Relaxed structures: Fm-3m KF(100) on Pna21 MgSiN2(100)

7 cells of KF(100) on 3 of MgSiN2(100), with [013] along [01-1]; the film is strained by +2.7% and −3.9% in the plane and +0.5% along its normal. The learned potential PET-MAD placed the film on the substrate, for up to three pairs of terminations. DFT then relaxed up to 6 Å on each side of the interface, with the rest of the substrate held and the rest of the film rigid, and the same atoms of each slab alone.

The interface (49 F, 49 K, 42 Mg, 84 N and 42 Si atoms), relaxed in r2SCAN+rVV10:
266
Lattice="4.9739 6.4453 0 -9.9478 6.4453 0 0 0 50.4" pbc="T T F"
N -4.579 5.487 7.448
N 0.394 5.487 7.448
N -4.579 11.932 7.448
Mg -7.543 5.611 7.495
Mg -2.569 5.611 7.495
Mg 2.405 5.611 7.495
N 0.695 2.598 7.796
N -4.279 9.043 7.796
N 0.695 9.043 7.796
Si -2.662 2.469 8.01
Si -7.636 8.914 8.01
Si -2.662 8.914 8.01
N -1.778 3.856 8.239
N -6.752 10.301 8.239
N -1.778 10.301 8.239
Mg -0.005 0.757 8.347
Si -4.991 4.114 8.301
Si -0.017 4.114 8.301
Mg -4.978 7.202 8.347
Mg -0.004 7.202 8.347
Si -4.991 10.56 8.301
N -7.063 7.418 8.546
N -2.089 7.418 8.546
N 2.885 7.418 8.546
N -4.61 4.202 10.069
N 0.364 4.202 10.069
N -4.61 10.648 10.069
Mg -2.489 4.057 10.245
Mg 2.485 4.057 10.245
Mg -2.489 10.502 10.245
Si -7.539 7.231 10.275
Si -2.565 7.231 10.275
Si 2.409 7.231 10.275
N -9.252 7.056 10.361
N -4.278 7.056 10.361
N 0.696 7.056 10.361
N -6.755 5.838 10.89
N -1.781 5.838 10.89
N 3.193 5.838 10.89
Mg -0.002 2.423 11.048
Si -5.024 5.625 10.984
Si -0.05 5.625 10.984
Mg -4.976 8.868 11.048
Mg -0.002 8.868 11.048
Si -5.024 12.07 10.984
N -2.108 2.216 11.18
N -7.082 8.662 11.18
N -2.108 8.662 11.18
N -4.591 5.444 12.676
N 0.383 5.444 12.676
N -4.591 11.889 12.676
Mg -7.463 5.654 12.807
Mg -2.489 5.654 12.807
Mg 2.485 5.653 12.807
Si -2.552 2.414 12.879
Si -7.525 8.859 12.879
Si -2.551 8.859 12.879
N 0.694 2.606 12.992
N -4.28 9.052 12.992
N 0.694 9.052 12.992
N -1.793 3.839 13.506
N -6.767 10.284 13.506
N -1.793 10.284 13.506
Si -5.038 4.031 13.618
Si -0.065 4.031 13.618
Si -5.038 10.476 13.618
Mg -0.002 0.792 13.69
Mg -4.976 7.237 13.69
Mg -0.002 7.237 13.69
N -7.078 7.447 13.822
N -2.104 7.447 13.822
N 2.87 7.447 13.822
N -4.591 4.224 15.306
N 0.383 4.224 15.306
N -4.591 10.669 15.306
Mg -2.489 4.014 15.438
Mg 2.485 4.014 15.438
Mg -2.489 10.46 15.438
Si -7.525 7.254 15.509
Si -2.552 7.254 15.509
Si 2.422 7.254 15.509
N -9.254 7.061 15.622
N -4.28 7.061 15.622
N 0.694 7.061 15.622
N -6.767 5.829 16.136
N -1.793 5.829 16.136
N 3.181 5.829 16.136
Si -5.038 5.637 16.249
Si -0.065 5.637 16.249
Si -5.038 12.082 16.249
Mg -0.003 2.431 16.32
Mg -4.976 8.876 16.32
Mg -0.002 8.876 16.32
N -2.104 2.221 16.452
N -7.078 8.667 16.452
N -2.104 8.667 16.452
N -4.591 5.444 17.936
N 0.383 5.444 17.936
N -4.591 11.889 17.936
Si -2.552 2.414 18.14
Mg -7.463 5.654 18.068
Mg -2.489 5.654 18.068
Mg 2.485 5.653 18.068
Si -7.525 8.859 18.14
Si -2.551 8.859 18.14
N 0.694 2.606 18.252
N -4.28 9.052 18.252
N 0.694 9.052 18.252
N -1.793 3.839 18.767
N -6.767 10.284 18.767
N -1.793 10.284 18.767
Si -5.038 4.031 18.879
Si -0.065 4.031 18.879
Si -5.038 10.476 18.879
Mg -0.002 0.792 18.951
Mg -4.976 7.237 18.951
Mg -0.002 7.237 18.951
N -7.078 7.447 19.083
N -2.104 7.447 19.083
N 2.87 7.447 19.083
N -4.609 4.204 20.585
N 0.387 4.242 20.578
N -4.597 10.67 20.571
Mg -2.514 4.014 20.698
Mg 2.494 4.034 20.717
Mg -2.477 10.46 20.704
Si -7.507 7.268 20.782
Si -2.546 7.255 20.765
Si 2.426 7.275 20.784
N -4.271 7.017 20.883
N -9.246 7.074 20.873
N 0.697 7.078 20.87
N -6.775 5.83 21.392
N -1.788 5.825 21.378
N 3.186 5.849 21.421
Mg -0.026 2.41 21.493
Si -5.061 5.617 21.523
Si -0.069 5.681 21.479
Mg -4.976 8.803 21.514
Si -5.04 12.105 21.465
Mg 0.012 8.85 21.648
N -2.141 2.251 21.725
N -7.075 8.696 21.701
N -2.125 8.676 21.683
N -4.648 5.388 23.233
N 0.396 5.516 23.214
N -4.517 11.896 23.159
Mg -2.591 5.667 23.294
Mg -7.365 5.63 23.391
Si -2.552 8.774 23.407
Si -2.499 2.318 23.507
N 0.737 2.663 23.48
Mg 2.498 5.742 23.459
Si -7.457 8.797 23.453
N -4.306 9.04 23.496
Si -0.194 4.015 23.706
N 0.706 8.941 23.669
Si -5.142 10.443 23.709
N -1.81 3.883 23.988
N -1.809 10.205 24.04
N -6.753 10.317 24.032
Mg 0.104 0.827 24.078
Si -5.11 3.939 24.068
N -7.114 7.397 24.322
N -2.303 7.361 24.292
Mg -0.282 7.19 24.396
Mg -4.923 7.27 24.429
N 3.086 7.44 24.354
F -4.737 4.284 25.69
F -0.222 6.674 26.275
F -4.609 7.429 26.391
K -2.571 5.46 26.575
K -2.515 9.099 26.561
K 1.789 8.088 26.75
K -6.881 6.345 26.866
K -6.038 9.877 26.894
K 0.769 4.318 26.986
F -3.903 11.26 27.019
K -0.239 0.757 27.201
F -1.442 3.273 27.338
F 2.764 5.721 27.351
F -8.083 8.513 27.38
F -2.202 8.983 29.384
F -2.984 5.427 29.568
F -6.477 6.183 29.635
K -0.777 6.701 29.587
K -4.395 7.64 29.569
K -3.701 11.31 29.615
K -5.062 3.958 29.68
F 1.27 8.158 29.665
F -5.765 9.861 29.714
F -0.123 0.72 29.789
K -1.54 3.067 29.768
F 0.575 4.465 29.75
K 2.73 5.774 29.79
K -7.951 8.574 29.809
K -0.113 0.734 32.345
F -1.534 3.035 32.345
F -5.087 3.956 32.345
K 0.598 4.417 32.345
K -2.955 5.337 32.345
F 2.729 5.798 32.345
K -6.508 6.258 32.345
F -0.823 6.719 32.345
F -4.376 7.639 32.345
K 1.308 8.1 32.345
F -7.929 8.56 32.345
K -2.245 9.02 32.345
K -5.797 9.941 32.345
F -3.666 11.322 32.345
F -0.113 0.734 34.997
K -1.534 3.035 34.997
K -5.087 3.956 34.997
F 0.598 4.417 34.997
F -2.955 5.337 34.997
K 2.729 5.798 34.997
F -6.508 6.258 34.997
K -0.823 6.719 34.997
K -4.376 7.639 34.997
F 1.308 8.1 34.997
K -7.929 8.56 34.997
F -2.245 9.02 34.997
F -5.797 9.941 34.997
K -3.666 11.322 34.997
K -0.113 0.734 37.649
F -1.534 3.035 37.649
F -5.087 3.956 37.649
K 0.598 4.417 37.649
K -2.955 5.337 37.649
F 2.729 5.798 37.649
K -6.508 6.258 37.649
F -0.823 6.719 37.649
F -4.376 7.639 37.649
K 1.308 8.1 37.649
F -7.929 8.56 37.649
K -2.245 9.02 37.649
K -5.797 9.941 37.649
F -3.666 11.322 37.649
F -0.107 0.74 40.312
K -1.526 3.042 40.303
K -5.079 3.963 40.303
F 0.604 4.423 40.312
F -2.949 5.344 40.312
K 2.738 5.805 40.303
F -6.502 6.265 40.312
K -0.815 6.725 40.303
K -4.368 7.646 40.303
F 1.315 8.106 40.312
K -7.921 8.567 40.303
F -2.238 9.027 40.312
F -5.791 9.948 40.312
K -3.657 11.329 40.303
F -1.534 3.033 42.935
F -5.086 3.954 42.935
F 2.73 5.796 42.935
F -0.823 6.716 42.935
F -4.376 7.637 42.935
F -7.929 8.558 42.935
F -3.665 11.32 42.935
K -0.113 0.733 42.958
K 0.597 4.416 42.958
K -2.956 5.337 42.958
K -6.508 6.258 42.958
K 1.308 8.099 42.958
K -2.245 9.02 42.958
K -5.798 9.941 42.958

The strained slab of Fm-3m KF(100) alone (49 F and 49 K atoms), relaxed in r2SCAN+rVV10:
98
Lattice="4.9739 6.4453 0 -9.9478 6.4453 0 0 0 30.24" pbc="T T F"
K -0.125 0.748 7.159
F -1.546 3.05 7.177
F -5.099 3.97 7.177
K 0.586 4.431 7.159
K -2.967 5.352 7.159
F 2.717 5.812 7.177
K -6.52 6.273 7.159
F -0.836 6.733 7.177
F -4.388 7.653 7.177
K 1.296 8.114 7.159
F -7.941 8.574 7.177
K -2.257 9.035 7.159
K -5.81 9.956 7.159
F -3.678 11.336 7.177
F -0.125 0.749 9.81
K -1.546 3.05 9.816
K -5.099 3.971 9.816
F 0.585 4.432 9.81
F -2.967 5.352 9.81
K 2.717 5.812 9.816
F -6.52 6.273 9.81
K -0.836 6.733 9.816
K -4.388 7.654 9.816
F 1.296 8.115 9.81
K -7.941 8.575 9.816
F -2.257 9.035 9.81
F -5.81 9.956 9.81
K -3.678 11.337 9.816
K -0.125 0.748 12.468
F -1.546 3.05 12.468
F -5.099 3.971 12.468
K 0.586 4.431 12.468
K -2.967 5.352 12.468
F 2.718 5.812 12.468
K -6.52 6.273 12.468
F -0.835 6.733 12.468
F -4.388 7.654 12.468
K 1.297 8.114 12.468
F -7.941 8.575 12.468
K -2.256 9.035 12.468
K -5.809 9.956 12.468
F -3.677 11.337 12.468
F -0.125 0.748 15.12
K -1.546 3.05 15.12
K -5.099 3.971 15.12
F 0.586 4.431 15.12
F -2.967 5.352 15.12
K 2.718 5.812 15.12
F -6.52 6.273 15.12
K -0.835 6.733 15.12
K -4.388 7.654 15.12
F 1.297 8.114 15.12
K -7.941 8.575 15.12
F -2.256 9.035 15.12
F -5.809 9.956 15.12
K -3.677 11.337 15.12
K -0.125 0.748 17.772
F -1.546 3.05 17.772
F -5.099 3.971 17.772
K 0.586 4.431 17.772
K -2.967 5.352 17.772
F 2.718 5.812 17.772
K -6.52 6.273 17.772
F -0.835 6.733 17.772
F -4.388 7.654 17.772
K 1.297 8.114 17.772
F -7.941 8.575 17.772
K -2.256 9.035 17.772
K -5.809 9.956 17.772
F -3.677 11.337 17.772
F -0.118 0.755 20.435
K -1.538 3.057 20.426
K -5.09 3.978 20.426
F 0.592 4.438 20.435
F -2.961 5.358 20.435
K 2.726 5.819 20.426
F -6.513 6.279 20.435
K -0.827 6.74 20.426
K -4.38 7.661 20.426
F 1.303 8.121 20.435
K -7.933 8.581 20.426
F -2.25 9.041 20.435
F -5.803 9.962 20.435
K -3.669 11.344 20.426
K -0.125 0.748 23.081
F -1.546 3.048 23.058
F -5.098 3.969 23.058
K 0.585 4.431 23.081
K -2.967 5.351 23.081
F 2.718 5.81 23.058
K -6.52 6.272 23.081
F -0.835 6.731 23.058
F -4.388 7.652 23.058
K 1.296 8.114 23.081
F -7.941 8.572 23.058
K -2.257 9.034 23.081
K -5.81 9.955 23.081
F -3.677 11.335 23.058
